Relaxed structures: Fm-3m SrS(100) on F-43m CdSe(110)

6 cells of SrS(100) on 4 of CdSe(110), with [001] along [001]; the film is strained by +1.4% and −4.4% in the plane and +0.7% along its normal. The learned potential PET-MAD placed the film on the substrate, for up to three pairs of terminations. DFT then relaxed up to 6 Å on each side of the interface, with the rest of the substrate held and the rest of the film rigid, and the same atoms of each slab alone.

The interface (44 Cd, 36 S, 44 Se and 36 Sr atoms), relaxed in r2SCAN+rVV10:
160
Lattice="0 6.1109 0 -17.2843 0 0 0 0 53.76" pbc="T T F"
Se -15.118 1.693 6.956
Se -10.797 1.693 6.956
Se -6.476 1.693 6.956
Se -2.155 1.693 6.956
Cd -17.279 0.479 7.688
Cd -12.958 0.479 7.688
Cd -8.637 0.479 7.688
Cd -4.316 0.479 7.688
Cd -15.119 3.071 9.18
Cd -10.798 3.071 9.18
Cd -6.477 3.071 9.18
Cd -2.156 3.071 9.18
Se -17.281 4.598 9.35
Se -12.96 4.598 9.35
Se -8.639 4.598 9.35
Se -4.318 4.598 9.35
Se -15.119 1.574 11.418
Se -10.798 1.574 11.418
Se -6.477 1.574 11.418
Se -2.156 1.574 11.418
Cd -17.279 0.041 11.507
Cd -12.958 0.041 11.507
Cd -8.637 0.041 11.507
Cd -4.316 0.041 11.507
Cd -15.124 3.055 13.612
Cd -10.803 3.055 13.612
Cd -6.482 3.055 13.612
Cd -2.16 3.055 13.612
Se -12.963 4.583 13.612
Se -8.642 4.583 13.612
Se -4.321 4.583 13.612
Se 0 4.583 13.612
Cd -12.963 0 15.773
Cd -8.642 0 15.773
Cd -4.321 0 15.773
Cd 0 0 15.773
Se -15.124 1.528 15.773
Se -10.803 1.528 15.773
Se -6.482 1.528 15.773
Se -2.16 1.528 15.773
Cd -15.124 3.055 17.933
Cd -10.803 3.055 17.933
Cd -6.482 3.055 17.933
Cd -2.16 3.055 17.933
Se -12.963 4.583 17.933
Se -8.642 4.583 17.933
Se -4.321 4.583 17.933
Se 0 4.583 17.933
Cd -12.963 0 20.094
Cd -8.642 0 20.094
Cd -4.321 0 20.094
Cd 0 0 20.094
Se -15.124 1.528 20.094
Se -10.803 1.528 20.094
Se -6.482 1.528 20.094
Se -2.16 1.528 20.094
Cd -15.124 3.055 22.254
Cd -10.803 3.055 22.254
Cd -6.482 3.055 22.254
Cd -2.16 3.055 22.254
Se -12.963 4.583 22.254
Se -8.642 4.583 22.254
Se -4.321 4.583 22.254
Se 0 4.583 22.254
Cd -12.998 0.094 24.302
Cd -8.609 0.094 24.302
Se -15.194 1.53 24.4
Se -6.413 1.53 24.4
Se -10.803 1.568 24.415
Se -2.162 1.562 24.454
Cd -4.258 6.052 24.485
Cd -0.065 6.052 24.485
Se -13.043 4.642 26.438
Se -8.566 4.642 26.438
Cd -15.236 3.073 26.54
Cd -6.373 3.072 26.541
Cd -10.805 3.28 26.452
Cd -2.162 2.945 26.747
Se -4.269 4.602 26.724
Se -0.055 4.603 26.724
Cd -12.894 0.574 27.979
Cd -8.716 0.573 27.979
Se -10.805 1.889 28.67
Se -2.162 1.349 28.812
Se -15.046 1.738 28.777
Se -6.563 1.737 28.777
Cd -17.108 0.114 28.852
Cd -4.501 0.114 28.852
S -16.599 6.05 31.491
S -5.009 6.05 31.491
Sr -16.554 3.063 31.612
Sr -5.054 3.063 31.612
Sr -13.662 0.131 31.748
Sr -7.945 0.131 31.748
Sr -10.804 3.141 31.716
S -10.804 0.043 31.77
Sr -2.162 0.131 31.779
S -13.679 3.215 31.832
S -7.929 3.215 31.832
S -2.162 3.239 31.87
Sr -16.571 0.053 34.724
S -13.709 0.105 34.725
Sr -10.804 0.081 34.73
S -7.899 0.105 34.726
Sr -5.038 0.053 34.724
S -2.162 0.109 34.748
S -16.565 3.104 34.684
S -5.043 3.104 34.684
Sr -13.68 3.156 34.737
Sr -7.928 3.156 34.737
Sr -2.162 3.155 34.745
S -10.804 3.131 34.762
S -16.566 0.082 37.751
Sr -13.685 0.082 37.751
S -10.804 0.082 37.751
Sr -7.923 0.082 37.751
S -5.043 0.082 37.751
Sr -2.162 0.082 37.751
Sr -16.566 3.138 37.751
S -13.685 3.138 37.751
Sr -10.804 3.138 37.751
S -7.923 3.138 37.751
Sr -5.043 3.138 37.751
S -2.162 3.138 37.751
Sr -16.566 0.082 40.785
S -13.685 0.082 40.785
Sr -10.804 0.082 40.785
S -7.923 0.082 40.785
Sr -5.043 0.082 40.785
S -2.162 0.082 40.785
S -16.566 3.138 40.785
Sr -13.685 3.138 40.785
S -10.804 3.138 40.785
Sr -7.923 3.138 40.785
S -5.043 3.138 40.785
Sr -2.162 3.138 40.785
S -16.561 0.084 43.803
Sr -13.682 0.086 43.82
S -10.8 0.084 43.803
Sr -7.921 0.086 43.82
S -5.038 0.084 43.803
Sr -2.159 0.086 43.82
Sr -16.563 3.141 43.82
S -13.68 3.14 43.803
Sr -10.801 3.141 43.82
S -7.919 3.14 43.803
Sr -5.04 3.141 43.82
S -2.157 3.14 43.803
Sr -16.562 0.083 46.778
S -13.681 0.084 46.824
Sr -10.8 0.083 46.778
S -7.919 0.084 46.824
Sr -5.039 0.083 46.778
S -2.158 0.084 46.824
S -16.561 3.139 46.824
Sr -13.681 3.139 46.778
S -10.8 3.139 46.824
Sr -7.92 3.139 46.778
S -5.039 3.139 46.824
Sr -2.158 3.139 46.778

The strained slab of Fm-3m SrS(100) alone (36 S and 36 Sr atoms), relaxed in r2SCAN+rVV10:
72
Lattice="0 6.1109 0 -17.2843 0 0 0 0 28.8" pbc="T T F"
S -16.564 0.113 6.842
S -10.803 0.114 6.844
S -5.041 0.114 6.843
S -13.684 3.17 6.843
S -7.922 3.17 6.844
S -2.161 3.17 6.845
Sr -13.683 0.114 6.89
Sr -7.923 0.114 6.891
Sr -2.161 0.114 6.892
Sr -16.564 3.169 6.891
Sr -10.803 3.168 6.889
Sr -5.042 3.168 6.891
Sr -16.566 0.113 9.847
Sr -10.805 0.113 9.849
Sr -5.044 0.112 9.847
Sr -13.685 3.169 9.848
Sr -7.924 3.17 9.848
Sr -2.163 3.17 9.848
S -13.687 0.115 9.867
S -7.924 0.115 9.867
S -2.163 0.115 9.867
S -16.567 3.17 9.866
S -10.805 3.17 9.866
S -5.043 3.17 9.867
S -16.567 0.113 12.885
Sr -13.686 0.113 12.885
S -10.806 0.113 12.885
Sr -7.925 0.113 12.885
S -5.044 0.113 12.885
Sr -2.164 0.113 12.885
Sr -16.567 3.168 12.885
S -13.686 3.168 12.885
Sr -10.806 3.168 12.885
S -7.925 3.168 12.885
Sr -5.044 3.168 12.885
S -2.164 3.168 12.885
Sr -16.567 0.113 15.919
S -13.686 0.113 15.919
Sr -10.806 0.113 15.919
S -7.925 0.113 15.919
Sr -5.044 0.113 15.919
S -2.164 0.113 15.919
S -16.567 3.168 15.919
Sr -13.686 3.168 15.919
S -10.806 3.168 15.919
Sr -7.925 3.168 15.919
S -5.044 3.168 15.919
Sr -2.164 3.168 15.919
S -16.562 0.115 18.937
S -10.801 0.115 18.937
S -5.04 0.115 18.937
S -13.682 3.17 18.937
S -7.92 3.17 18.937
S -2.159 3.17 18.937
Sr -13.683 0.117 18.954
Sr -7.922 0.117 18.954
Sr -2.161 0.117 18.954
Sr -16.564 3.172 18.954
Sr -10.803 3.172 18.954
Sr -5.041 3.172 18.954
Sr -16.563 0.114 21.913
Sr -10.802 0.114 21.913
Sr -5.04 0.114 21.913
Sr -13.683 3.169 21.913
Sr -7.921 3.169 21.913
Sr -2.16 3.169 21.913
S -13.682 0.115 21.958
S -7.921 0.115 21.958
S -2.159 0.115 21.958
S -16.563 3.17 21.958
S -10.801 3.17 21.958
S -5.04 3.17 21.958
